Relaxed structures from a DFT study of Mg at the coincidence interface of Cu(111) with Ti(0001)

They can include metastable forms and reference structures, such as a clean host or a free molecule. Learned potentials proposed many of the starting structures, and made any amorphous part.

A slab (Cu83MgTi36, net moment 9.8 μB), relaxed in r2SCAN with the first 21 atoms held:
120
Lattice="7.5846 4.379 0 -7.5846 4.379 0 0 0 34.55" pbc="T T F"
Ti -0.796 1.485 13.37
Ti -3.325 2.944 13.371
Ti 1.732 2.944 13.371
Ti -5.853 4.404 13.387
Ti -0.796 4.404 13.387
Ti 4.26 4.404 13.387
Ti -3.324 5.863 13.37
Ti 1.732 5.863 13.37
Ti -0.796 7.323 13.371
Cu -2.06 2.221 15.617
Cu 0.474 2.211 15.617
Cu 2.997 2.221 15.617
Cu -3.33 4.401 15.617
Cu 1.726 4.401 15.617
Cu 6.783 4.401 15.617
Cu -2.054 6.59 15.617
Cu 0.468 6.6 15.617
Cu 3.002 6.59 15.617
Cu -5.853 4.404 15.825
Cu -0.796 4.404 15.825
Cu 4.26 4.404 15.825
Ti 0.04 0.037 6.498
Ti -2.484 1.5 6.498
Ti 2.573 1.499 6.498
Ti -5.012 2.953 6.494
Ti 0.044 2.953 6.493
Ti 5.101 2.953 6.494
Ti -2.489 4.416 6.498
Ti 2.568 4.416 6.498
Ti 0.045 5.878 6.497
Ti -0.798 1.497 8.698
Ti -3.33 2.954 8.698
Ti 1.726 2.954 8.698
Ti -5.854 4.412 8.693
Ti -0.798 4.412 8.692
Ti 4.259 4.412 8.692
Ti -3.326 5.876 8.698
Ti 1.73 5.876 8.698
Ti -0.801 7.333 8.698
Ti -2.492 1.472 11.146
Ti -5.019 2.963 11.146
Ti 0.037 2.963 11.146
Ti 5.094 2.963 11.146
Ti -7.521 4.406 11.146
Ti -2.464 4.406 11.146
Ti 2.592 4.406 11.146
Ti -5.02 5.851 11.146
Ti 0.036 5.851 11.146
Cu -0.792 1.486 17.743
Cu -3.321 5.866 17.744
Cu 1.737 5.866 17.744
Cu 1.736 1.507 17.783
Cu -4.569 3.667 17.785
Cu -2.073 3.667 17.785
Cu 0.489 3.667 17.783
Cu 2.984 3.667 17.787
Cu 5.544 3.666 17.785
Cu -0.792 5.884 17.783
Cu 4.265 5.886 17.783
Cu 0.455 8.046 17.787
Cu 0.47 0.758 19.834
Cu -0.791 2.944 19.832
Cu 4.265 2.944 19.839
Cu -4.586 5.14 19.834
Cu -2.058 5.137 19.834
Cu 0.475 5.138 19.834
Cu 3.003 5.14 19.834
Cu 5.532 5.137 19.834
Cu 1.737 7.323 19.839
Cu -3.32 2.948 19.852
Cu 1.737 2.948 19.852
Cu -0.792 7.322 19.852
Cu -2.054 2.217 21.903
Cu 0.47 2.217 21.903
Cu 2.998 2.219 21.913
Cu -5.852 4.409 21.907
Cu -3.329 4.413 21.898
Cu -0.792 4.405 21.898
Cu 1.746 4.413 21.898
Cu 4.269 4.409 21.907
Cu 6.793 4.398 21.898
Cu -2.057 6.59 21.912
Cu 0.474 6.59 21.913
Cu 3.004 6.598 21.911
Cu -0.791 1.463 23.954
Cu 1.725 1.494 23.986
Cu -4.593 3.684 23.974
Cu -2.076 3.689 23.952
Cu 0.495 3.69 23.951
Cu 3.01 3.684 23.974
Cu 5.531 3.666 23.974
Cu -3.329 5.87 23.976
Cu -0.791 5.852 23.986
Cu 1.748 5.871 23.977
Cu 4.277 5.873 23.987
Cu 0.471 8.046 23.974
Cu 4.27 2.949 26.041
Cu -4.575 5.137 26.045
Cu 3.001 5.136 26.045
Cu -0.787 7.333 26.045
Cu 1.741 7.329 26.042
Cu 0.502 0.725 26.051
Cu -3.36 2.944 26.051
Mg -0.787 2.95 26.1
Cu 1.785 2.946 26.051
Cu 5.507 5.103 26.051
Cu -2.068 5.178 26.051
Cu 0.496 5.179 26.051
Cu 3.019 2.21 28.097
Cu -5.828 4.402 28.096
Cu -3.297 4.398 28.086
Cu 1.723 4.399 28.088
Cu 4.253 4.402 28.097
Cu 6.797 4.431 28.086
Cu -2.049 6.616 28.096
Cu 0.475 6.616 28.097
Cu 2.991 6.588 28.097
Cu -2.078 2.204 28.19
Cu 0.503 2.205 28.19
Cu -0.787 4.44 28.189

A slab (Cu84MgTi36, net moment 7.8 μB), relaxed in r2SCAN with the first 21 atoms held:
121
Lattice="7.5846 4.379 0 -7.5846 4.379 0 0 0 34.55" pbc="T T F"
Ti -0.796 1.485 13.37
Ti -3.325 2.944 13.371
Ti 1.732 2.944 13.371
Ti -5.853 4.404 13.387
Ti -0.796 4.404 13.387
Ti 4.26 4.404 13.387
Ti -3.324 5.863 13.37
Ti 1.732 5.863 13.37
Ti -0.796 7.323 13.371
Cu -2.06 2.221 15.617
Cu 0.474 2.211 15.617
Cu 2.997 2.221 15.617
Cu -3.33 4.401 15.617
Cu 1.726 4.401 15.617
Cu 6.783 4.401 15.617
Cu -2.054 6.59 15.617
Cu 0.468 6.6 15.617
Cu 3.002 6.59 15.617
Cu -5.853 4.404 15.825
Cu -0.796 4.404 15.825
Cu 4.26 4.404 15.825
Mg 2.577 4.402 4.354
Ti 2.572 1.548 6.408
Ti 0.11 2.966 6.406
Ti 5.058 2.977 6.405
Ti 0.109 5.84 6.407
Ti 5.058 5.826 6.406
Ti 2.573 7.256 6.407
Ti -7.537 4.404 6.534
Ti -2.48 4.402 6.579
Ti 2.575 4.403 6.887
Ti -0.83 1.548 8.664
Ti -3.363 2.87 8.688
Ti -5.776 4.402 8.66
Ti -0.711 4.403 8.684
Ti -3.362 5.935 8.688
Ti -0.83 7.259 8.663
Ti 1.667 2.827 8.798
Ti 4.397 4.402 8.79
Ti 1.668 5.978 8.799
Ti -7.521 4.401 11.112
Ti -2.464 4.401 11.132
Ti 2.595 4.401 11.114
Ti -2.487 1.473 11.153
Ti -5.013 2.967 11.153
Ti 0.027 2.957 11.153
Ti 5.099 2.952 11.153
Ti -5.014 5.838 11.154
Ti 0.025 5.848 11.153
Cu -0.792 1.486 17.744
Cu -3.32 5.865 17.744
Cu 1.736 5.865 17.744
Cu 1.736 1.505 17.785
Cu -4.569 3.666 17.784
Cu -2.073 3.666 17.786
Cu 0.488 3.666 17.785
Cu 2.983 3.666 17.786
Cu 5.544 3.666 17.784
Cu -0.793 5.884 17.785
Cu 4.264 5.884 17.785
Cu 0.455 8.045 17.786
Cu 0.47 0.758 19.836
Cu -0.792 2.943 19.836
Cu 4.264 2.943 19.835
Cu -4.583 5.137 19.836
Cu -2.058 5.137 19.836
Cu 0.474 5.137 19.836
Cu 2.998 5.137 19.836
Cu 5.53 5.137 19.835
Cu 1.736 7.322 19.835
Cu -3.321 2.946 19.853
Cu 1.736 2.946 19.853
Cu -0.793 7.325 19.853
Cu -2.056 2.215 21.907
Cu 0.47 2.215 21.906
Cu 3 2.215 21.907
Cu -5.849 4.405 21.902
Cu -3.321 4.407 21.907
Cu -0.793 4.405 21.902
Cu 1.735 4.407 21.907
Cu 4.263 4.405 21.902
Cu 6.791 4.407 21.907
Cu -2.058 6.594 21.906
Cu 0.472 6.594 21.907
Cu 2.998 6.594 21.906
Cu -0.79 1.488 23.973
Cu 1.738 1.487 23.971
Cu -4.583 3.677 23.971
Cu -2.054 3.677 23.971
Cu 0.474 3.677 23.971
Cu 3.002 3.677 23.971
Cu 5.53 3.677 23.971
Cu -3.318 5.867 23.973
Cu -0.79 5.866 23.971
Cu 1.738 5.867 23.973
Cu 4.266 5.866 23.971
Cu 0.474 8.056 23.971
Cu 0.477 0.759 26.03
Cu -3.316 2.949 26.03
Cu -0.787 2.949 26.03
Cu 1.741 2.949 26.03
Cu 4.269 2.949 26.03
Cu -4.58 5.138 26.03
Cu -2.051 5.138 26.03
Cu 0.477 5.138 26.03
Cu 3.005 5.138 26.03
Cu 5.533 5.138 26.03
Cu -0.787 7.328 26.03
Cu 1.741 7.328 26.03
Cu -2.052 2.219 28.072
Cu 0.477 2.219 28.072
Cu 3.005 2.219 28.072
Cu -5.844 4.408 28.072
Cu -3.316 4.409 28.072
Cu -0.788 4.408 28.072
Cu 1.741 4.409 28.072
Cu 4.269 4.408 28.072
Cu 6.797 4.409 28.072
Cu -2.052 6.598 28.072
Cu 0.477 6.598 28.072
Cu 3.005 6.598 28.072
